Relaxed structures: I4/mmm Sr2TiO4(001) on P21/m HfSe3(001)

4 cells of Sr2TiO4(001) on 3 of HfSe3(001), with [1-10] along [100]; the film is strained by +1.7% and −2.1% in the plane and +0.3% along its normal. The learned potential PET-MAD placed the film on the substrate, for up to three pairs of terminations. DFT then relaxed up to 6 Å on each side of the interface, with the rest of the substrate held and the rest of the film rigid, and the same atoms of each slab alone.

The interface (18 Hf, 48 O, 54 Se, 24 Sr and 12 Ti atoms), relaxed in r2SCAN+rVV10:
156
Lattice="0 5.3766 0 -11.1691 0 0 0 0 57.6" pbc="T T F"
Se -10.245 2.143 6.575
Se -6.521 2.143 6.575
Se -2.799 2.143 6.575
Se -10.237 5.163 6.553
Se -6.514 5.163 6.553
Se -2.791 5.163 6.553
Hf -8.38 0.96 8.175
Hf -4.656 0.96 8.175
Hf -0.933 0.96 8.175
Se -8.377 3.65 9.165
Se -4.654 3.65 9.165
Se -0.93 3.65 9.165
Se -10.239 0.956 10.145
Se -6.516 0.956 10.145
Se -2.793 0.956 10.145
Hf -10.238 3.645 11.132
Hf -6.515 3.645 11.132
Hf -2.792 3.645 11.132
Se -8.377 2.452 12.729
Se -4.654 2.452 12.729
Se -0.931 2.452 12.729
Se -8.377 4.816 12.761
Se -4.654 4.816 12.761
Se -0.931 4.816 12.761
Se -10.238 1.014 15.972
Se -6.515 1.014 15.972
Se -2.792 1.014 15.972
Se -10.238 3.378 16.004
Se -6.515 3.378 16.004
Se -2.792 3.378 16.004
Hf -8.377 2.184 17.602
Hf -4.654 2.184 17.602
Hf -0.931 2.184 17.602
Se -8.377 4.875 18.581
Se -4.654 4.875 18.581
Se -0.931 4.875 18.581
Se -10.238 2.185 19.568
Se -6.515 2.185 19.568
Se -2.792 2.185 19.568
Hf -10.238 4.876 20.547
Hf -6.515 4.876 20.547
Hf -2.792 4.876 20.547
Se -8.377 3.683 22.145
Se -4.654 3.683 22.145
Se -0.931 3.683 22.145
Se -8.377 0.67 22.177
Se -4.654 0.67 22.177
Se -0.931 0.67 22.177
Se -10.238 2.244 25.387
Se -6.515 2.244 25.387
Se -2.792 2.244 25.387
Se -10.238 4.609 25.419
Se -6.515 4.609 25.419
Se -2.792 4.609 25.419
Hf -8.377 3.415 27.017
Hf -4.654 3.415 27.017
Hf -0.931 3.415 27.017
Se -8.379 0.728 27.999
Se -4.65 0.728 28
Se -0.934 0.729 27.997
Se -10.241 3.415 28.985
Se -6.514 3.415 28.983
Se -2.792 3.415 28.988
Hf -10.243 0.728 29.965
Hf -6.515 0.728 29.96
Hf -2.789 0.728 29.969
Se -8.372 1.922 31.567
Se -4.662 1.918 31.588
Se -0.931 1.913 31.582
Se -8.371 4.908 31.565
Se -4.661 4.912 31.587
Se -0.93 4.917 31.58
O -6.152 0.716 34.577
O -0.483 0.716 34.611
O -8.895 3.405 34.618
O -3.217 3.405 34.578
Sr -3.24 0.716 34.722
Sr -6.122 3.404 34.712
Sr -0.482 3.404 34.749
Sr -8.886 0.715 34.765
Ti -6.079 0.715 36.506
O -4.681 2.056 36.49
Ti -3.288 3.404 36.505
O -4.69 4.744 36.491
Ti -0.495 0.715 36.567
O -10.268 2.055 36.574
O -7.473 2.067 36.556
O -1.889 2.061 36.555
Ti -8.873 3.404 36.557
O -10.276 4.745 36.574
O -7.481 4.75 36.557
O -1.897 4.755 36.556
Sr -8.857 0.716 38.398
Sr -3.31 0.716 38.384
Sr -6.061 3.404 38.383
Sr -0.511 3.404 38.397
O -6.05 0.716 38.533
O -3.319 3.404 38.532
O -0.507 0.716 38.559
O -8.869 3.404 38.559
O -8.875 0.714 40.851
O -3.29 0.714 40.851
O -6.082 3.402 40.851
O -0.498 3.402 40.851
Sr -6.082 0.716 41.007
Sr -0.498 0.716 41.007
Sr -8.874 3.404 41.007
Sr -3.29 3.404 41.007
Ti -8.874 0.716 42.845
Ti -3.29 0.716 42.845
O -10.271 2.059 42.844
O -7.478 2.059 42.846
O -4.687 2.059 42.844
O -1.893 2.059 42.846
Ti -6.082 3.404 42.845
Ti -0.498 3.404 42.845
O -10.27 4.747 42.846
O -7.479 4.747 42.844
O -4.686 4.747 42.846
O -1.894 4.747 42.844
Sr -6.082 0.716 44.683
Sr -0.497 0.716 44.683
Sr -8.874 3.404 44.683
Sr -3.29 3.404 44.683
O -8.875 0.716 44.839
O -3.29 0.716 44.839
O -6.082 3.404 44.839
O -0.498 3.404 44.839
O -6.088 0.711 47.157
O -0.503 0.711 47.157
O -8.88 3.399 47.157
O -3.296 3.399 47.157
Sr -8.871 0.719 47.31
Sr -3.287 0.719 47.31
Sr -6.079 3.407 47.31
Sr -0.495 3.407 47.31
Ti -6.078 0.718 49.171
Ti -0.493 0.718 49.171
O -10.274 2.056 49.159
O -7.482 2.057 49.157
O -4.689 2.056 49.159
O -1.898 2.057 49.157
Ti -8.87 3.406 49.171
Ti -3.285 3.406 49.171
O -10.275 4.745 49.157
O -7.482 4.745 49.159
O -4.69 4.745 49.157
O -1.897 4.745 49.159
Sr -8.864 0.72 50.951
Sr -3.28 0.72 50.951
Sr -6.072 3.408 50.951
Sr -0.488 3.408 50.951
O -6.09 0.71 51.114
O -0.506 0.71 51.114
O -8.883 3.399 51.114
O -3.298 3.399 51.114

The strained slab of I4/mmm Sr2TiO4(001) alone (48 O, 24 Sr and 12 Ti atoms), relaxed in r2SCAN+rVV10:
84
Lattice="0 5.3766 0 -11.1691 0 0 0 0 30.24" pbc="T T F"
O -6.091 0.709 6.857
O -0.506 0.709 6.857
O -8.883 3.397 6.857
O -3.298 3.397 6.857
Sr -8.882 0.712 7.026
Sr -3.298 0.712 7.026
Sr -6.09 3.4 7.026
Sr -0.505 3.4 7.026
Ti -6.091 0.711 8.804
Ti -0.506 0.711 8.804
O -10.279 2.053 8.814
O -7.487 2.054 8.814
O -4.694 2.053 8.814
O -1.902 2.054 8.814
Ti -8.883 3.4 8.804
Ti -3.298 3.4 8.804
O -10.279 4.742 8.814
O -7.487 4.742 8.814
O -4.694 4.742 8.814
O -1.902 4.742 8.814
Sr -8.883 0.712 10.666
Sr -3.298 0.712 10.666
Sr -6.09 3.4 10.666
Sr -0.506 3.4 10.666
O -6.09 0.709 10.813
O -0.506 0.709 10.813
O -8.882 3.397 10.813
O -3.298 3.397 10.813
O -8.882 0.709 13.126
O -3.298 0.709 13.126
O -6.09 3.398 13.126
O -0.505 3.398 13.126
Sr -6.09 0.712 13.282
Sr -0.505 0.712 13.282
Sr -8.882 3.4 13.282
Sr -3.297 3.4 13.282
Ti -8.882 0.711 15.12
Ti -3.297 0.711 15.12
O -10.279 2.054 15.119
O -7.485 2.054 15.12
O -4.694 2.054 15.119
O -1.901 2.054 15.12
Ti -6.09 3.399 15.12
Ti -0.505 3.399 15.12
O -10.278 4.742 15.12
O -7.486 4.743 15.119
O -4.693 4.742 15.12
O -1.902 4.743 15.119
Sr -6.089 0.712 16.957
Sr -0.505 0.712 16.957
Sr -8.882 3.4 16.957
Sr -3.297 3.4 16.957
O -8.882 0.711 17.114
O -3.298 0.711 17.114
O -6.09 3.399 17.114
O -0.505 3.399 17.114
O -6.095 0.706 19.431
O -0.511 0.706 19.431
O -8.888 3.395 19.431
O -3.303 3.395 19.431
Sr -8.879 0.714 19.584
Sr -3.294 0.714 19.584
Sr -6.087 3.403 19.584
Sr -0.502 3.403 19.584
Ti -6.085 0.714 21.446
Ti -0.501 0.714 21.446
O -10.281 2.052 21.434
O -7.49 2.052 21.432
O -4.697 2.052 21.434
O -1.905 2.052 21.432
Ti -8.877 3.402 21.446
Ti -3.293 3.402 21.446
O -10.282 4.74 21.432
O -7.489 4.74 21.434
O -4.698 4.74 21.432
O -1.905 4.74 21.434
Sr -8.872 0.715 23.226
Sr -3.287 0.715 23.226
Sr -6.08 3.404 23.226
Sr -0.495 3.404 23.226
O -6.098 0.706 23.389
O -0.513 0.706 23.389
O -8.89 3.394 23.389
O -3.306 3.394 23.389
